Relaxed structures: CsZn4P2As

One point defect at a time was put into CsZn4P2As: P vacancy; As vacancy. The perfect cell has 32 atoms. Its lattice was held, and the atoms relaxed.

CsZn4P2As (P4/mmm), relaxed in r2SCAN+D3(BJ):
{"group": "P4/mmm", "cell": {"a": 4.067, "c": 10.428}, "sites": [["As", "1b", 0, 0, 0.5], ["Cs", "1a", 0, 0, 0], ["P", "2h", 0.5, 0.5, 0.221], ["Zn", "4i", 0, 0.5, 0.342]]}

A neutral P vacancy in CsZn4P2As (P4/mmm), 32-atom cell, spin-polarized, relaxed in r2SCAN:
{"group": "I4mm", "cell": {"a": 8.192, "c": 21.099}, "sites": [["As", "8c", 0.248, 0.248, 0.4998], ["Cs", "8c", 0.247, 0.247, 0.7509], ["P", "2a", 0, 0, 0.1378], ["P", "2a", 0, 0, 0.6386], ["P", "2a", 0, 0, 0.8639], ["P", "4b", 0, 0.5, 0.1394], ["P", "4b", 0, 0.5, 0.3634], ["Zn", "8d", 0, 0.2307, 0.4179], ["Zn", "8d", 0, 0.2505, 0.5787], ["Zn", "8d", 0, 0.2521, 0.9227], ["Zn", "8d", 0, 0.2526, 0.0788]]}

A neutral P vacancy in CsZn4P2As (P4/mmm), 32-atom cell, spin-polarized, relaxed in PBEsol:
{"group": "I4mm", "cell": {"a": 8.118, "c": 20.722}, "sites": [["As", "8c", 0.2476, 0.2476, 0.4995], ["Cs", "8c", 0.2468, 0.2468, 0.7506], ["P", "2a", 0, 0, 0.1393], ["P", "2a", 0, 0, 0.6411], ["P", "2a", 0, 0, 0.8608], ["P", "4b", 0, 0.5, 0.1419], ["P", "4b", 0, 0.5, 0.3609], ["Zn", "8d", 0, 0.2322, 0.4179], ["Zn", "8d", 0, 0.2505, 0.5795], ["Zn", "8d", 0, 0.2514, 0.9218], ["Zn", "8d", 0, 0.2534, 0.0792]]}

A neutral P vacancy in CsZn4P2As (P4/mmm), 32-atom cell, spin-polarized, relaxed in r2SCAN+D3(BJ):
{"group": "I4mm", "cell": {"a": 8.134, "c": 20.857}, "sites": [["As", "8c", 0.2476, 0.2476, 0.4997], ["Cs", "8c", 0.2478, 0.2478, 0.7511], ["P", "2a", 0, 0, 0.1388], ["P", "2a", 0, 0, 0.6403], ["P", "2a", 0, 0, 0.8626], ["P", "4b", 0, 0.5, 0.1408], ["P", "4b", 0, 0.5, 0.362], ["Zn", "8d", 0, 0.2302, 0.4168], ["Zn", "8d", 0, 0.2503, 0.5793], ["Zn", "8d", 0, 0.2521, 0.9224], ["Zn", "8d", 0, 0.2528, 0.079]]}

A neutral As vacancy in CsZn4P2As (P4/mmm), 32-atom cell, spin-polarized, relaxed in r2SCAN:
{"group": "I4/mmm", "cell": {"a": 8.192, "c": 21.099}, "sites": [["As", "2b", 0, 0, 0.5], ["As", "4c", 0, 0.5, 0], ["Cs", "4d", 0, 0.5, 0.25], ["Cs", "4e", 0, 0, 0.2493], ["P", "16m", 0.244, 0.244, 0.1327], ["Zn", "16n", 0, 0.2358, 0.0678], ["Zn", "16n", 0, 0.2532, 0.422]]}

A neutral As vacancy in CsZn4P2As (P4/mmm), 32-atom cell, spin-polarized, relaxed in PBEsol:
{"group": "I4/mmm", "cell": {"a": 8.118, "c": 20.722}, "sites": [["As", "2b", 0, 0, 0.5], ["As", "4c", 0, 0.5, 0], ["Cs", "4d", 0, 0.5, 0.25], ["Cs", "4e", 0, 0, 0.2495], ["P", "16m", 0.2435, 0.2435, 0.1351], ["Zn", "16n", 0, 0.2348, 0.0683], ["Zn", "16n", 0, 0.2531, 0.4211]]}

A neutral As vacancy in CsZn4P2As (P4/mmm), 32-atom cell, spin-polarized, relaxed in r2SCAN+D3(BJ):
{"group": "I4/mmm", "cell": {"a": 8.134, "c": 20.857}, "sites": [["As", "2b", 0, 0, 0.5], ["As", "4c", 0, 0.5, 0], ["Cs", "4d", 0, 0.5, 0.25], ["Cs", "4e", 0, 0, 0.2501], ["P", "16m", 0.2436, 0.2436, 0.1341], ["Zn", "16n", 0, 0.2346, 0.0677], ["Zn", "16n", 0, 0.2533, 0.4213]]}
